Relaxed point defects in Cu3PS3Se (Pmn21)

Each is one defect in a periodic cell, named by the atoms that it adds and removes. Nearby atoms may have rearranged, and its site needn't be the most stable one. Unless it was free, the lattice is the bulk crystal's, which may come from another functional.

One interstitial H atom (Cu24HP8S24Se8, charge +1), loosely relaxed in r2SCAN+rVV10:
65
Lattice="7.2567 6.3401 -6.138 7.2567 -6.3401 -6.138 -7.2567 6.3401 -6.138" pbc="T T T"
Se 7.271 5.197 -16.32
Cu 5.326 4.239 -15.317
Cu 9.201 4.239 -15.313
Se 3.613 1.149 -13.26
Se 10.773 1.209 -13.253
Se 3.606 7.478 -13.231
S 1.695 4.224 -13.096
S 5.541 4.24 -13.081
S 8.942 4.233 -13.074
S 1.75 10.553 -13.085
P 7.246 5.256 -12.408
Cu 1.68 2.109 -12.271
Cu 5.545 2.129 -12.258
Cu 3.614 5.267 -12.323
Cu 8.805 2.129 -12.212
Cu 1.66 8.433 -12.247
Se 7.238 -1.135 -10.185
Se -0.024 5.205 -10.204
Se 7.255 5.208 -10.179
S 3.637 5.497 -10.058
S 3.624 -0.837 -10.05
S 10.889 -0.827 -10.027
S -1.931 2.115 -9.99
S 1.907 2.103 -10.029
S 5.325 2.12 -10.017
S 9.158 2.122 -9.993
S -1.936 8.472 -10.017
S 1.912 8.463 -10.01
P 3.617 7.44 -9.362
P 3.62 1.102 -9.35
P 10.867 1.121 -9.318
Cu 1.945 4.239 -9.279
Cu -0.015 7.41 -9.29
Cu 5.301 -2.106 -9.172
Cu 9.197 -2.11 -9.203
Cu -0.006 1.057 -9.249
Cu 7.239 1.069 -9.249
Cu -1.957 4.238 -9.206
Cu 5.317 4.235 -9.198
Cu 9.202 4.243 -9.193
Se 3.63 1.149 -7.114
S 1.497 4.128 -7.076
S 7.236 0.831 -6.996
S -0.02 0.852 -6.991
S -1.786 4.21 -6.955
S 5.633 4.207 -6.968
S -0.06 7.189 -7.023
S 5.533 -2.148 -6.939
H 2.45 4.939 -6.456
P 7.238 -1.11 -6.295
P 7.326 5.241 -6.28
P -0.18 5.301 -6.253
Cu 3.622 -1.064 -6.204
Cu -3.652 5.301 -6.163
Cu 5.515 -4.291 -6.094
Cu -1.707 2.093 -6.106
Cu 1.69 2.082 -6.122
Cu 5.573 2.104 -6.112
Cu 4.264 5.674 -6.003
S 3.62 -0.83 -3.938
S -1.931 2.114 -3.866
S 1.908 2.119 -3.885
P 3.62 1.102 -3.218
Cu -0.007 1.064 -3.105
S -0.01 0.847 -0.845

One interstitial H atom (Cu24HP8S24Se8, charge -1), loosely relaxed in r2SCAN+rVV10:
65
Lattice="7.2567 6.3401 -6.138 7.2567 -6.3401 -6.138 -7.2567 6.3401 -6.138" pbc="T T T"
Se 7.271 5.19 -16.323
Cu 5.323 4.228 -15.34
Cu 9.222 4.241 -15.316
S 7.343 0.96 -13.174
Se 3.674 1.105 -13.238
Se 10.926 1.131 -13.241
Se 3.638 7.473 -13.241
S 8.98 4.241 -13.081
S 5.54 4.284 -13.096
S 1.642 10.534 -13.105
S 1.726 4.194 -13.021
P 7.268 5.259 -12.427
Cu 5.624 2.179 -12.326
Cu 3.62 5.286 -12.282
Cu 1.689 8.432 -12.251
Cu 1.732 2.062 -12.227
Cu 9.014 2.148 -12.219
H 5.714 -0.18 -11.632
Se 7.262 5.202 -10.19
S 3.649 -0.856 -10.067
S 10.918 -0.84 -10.088
Se 0.042 5.171 -10.149
Se 7.4 -1.264 -10.047
S -1.903 2.095 -10.007
S 1.957 2.121 -9.989
S 5.375 2.096 -10.034
S 9.187 2.089 -9.987
S 3.616 5.493 -10.031
S -1.899 8.438 -10.013
S 1.966 8.464 -10.017
P 3.66 1.087 -9.35
P 10.906 1.076 -9.339
Cu 0.051 7.392 -9.283
P 3.664 7.437 -9.33
Cu 5.368 -2.06 -9.156
Cu 7.241 0.967 -9.245
Cu 0.022 1.053 -9.24
Cu -1.917 4.216 -9.204
Cu 5.323 4.222 -9.2
Cu 9.199 4.226 -9.206
Cu 9.365 -2.164 -9.095
Cu 1.965 4.226 -9.045
Se 3.624 1.147 -7.11
S 7.261 0.827 -6.966
S 0.053 0.855 -6.976
S -1.81 4.13 -6.971
S 5.554 -2.133 -6.903
S 5.495 4.233 -6.941
S 1.543 4.304 -6.87
P 7.219 5.226 -6.283
P 7.261 -1.109 -6.241
Cu 3.647 -1.046 -6.176
Cu -3.712 5.192 -6.229
Cu 3.497 5.228 -6.224
Cu 5.61 -4.259 -6.11
Cu -1.645 2.052 -6.092
Cu 5.569 2.105 -6.125
Cu 1.69 2.214 -6.115
P -0.422 5.484 -6.066
S 3.648 -0.864 -3.92
S -1.894 2.13 -3.852
S 1.968 2.095 -3.862
P 3.658 1.069 -3.199
Cu 0.027 1.065 -3.113
S 0.033 0.829 -0.848

One interstitial H atom (Cu24HP8S24Se8, atomic moments summing to 0.7 μB), loosely relaxed in r2SCAN+rVV10:
65
Lattice="7.2567 6.3401 -6.138 7.2567 -6.3401 -6.138 -7.2567 6.3401 -6.138" pbc="T T T"
Se 7.259 5.201 -16.326
Cu 5.31 4.236 -15.338
Cu 9.193 4.238 -15.316
Se 3.582 1.171 -13.261
Se 10.738 1.225 -13.263
Se 3.614 7.512 -13.234
S 7.115 0.937 -13.118
S 1.684 4.234 -13.101
S 8.924 4.238 -13.08
S 5.527 4.27 -13.102
S 1.727 10.563 -13.087
Cu 3.608 5.289 -12.383
P 7.233 5.269 -12.415
Cu 1.627 2.104 -12.31
Cu 8.767 2.142 -12.205
Cu 5.472 2.189 -12.226
Cu 1.666 8.449 -12.241
Se 0.041 5.185 -10.16
Se 7.253 5.206 -10.184
Se 7.161 -1.083 -10.128
S 3.622 -0.86 -10.062
S 1.907 2.055 -10.074
S 3.696 5.547 -10.129
S 10.864 -0.813 -10.019
S -1.937 2.126 -9.986
S 5.305 2.126 -9.996
S 9.149 2.133 -9.992
S -1.945 8.465 -10.025
S 1.9 8.461 -10.007
P 3.613 1.07 -9.35
Cu 2.115 4.191 -9.369
P 3.621 7.456 -9.373
P 10.858 1.136 -9.318
Cu 9.118 -2.081 -9.235
Cu -0.009 1.061 -9.232
Cu 7.229 1.094 -9.207
Cu -1.929 4.25 -9.17
Cu 5.306 4.243 -9.184
Cu 9.205 4.253 -9.191
Cu -0.036 7.405 -9.241
Cu 5.282 -2.109 -9.119
S 1.806 3.941 -7.218
Se 3.681 1.019 -7.125
S 7.24 0.836 -6.955
S -0.01 0.872 -6.971
S 5.592 4.212 -6.959
S 5.546 -2.185 -6.892
S -1.816 4.266 -6.92
H 2.551 4.842 -6.482
P 7.236 -1.109 -6.251
P 7.299 5.231 -6.287
Cu 3.62 -1.157 -6.16
Cu -3.687 5.324 -6.175
P -0.128 5.325 -6.244
Cu 5.494 -4.35 -6.088
Cu 1.763 2.01 -6.115
Cu -1.693 2.148 -6.114
Cu 5.552 2.109 -6.126
Cu 4.261 5.714 -5.989
S 3.635 -0.831 -3.914
S -1.934 2.145 -3.868
S 1.903 2.132 -3.891
P 3.609 1.11 -3.216
Cu -0.016 1.073 -3.134
S -0.038 0.829 -0.872
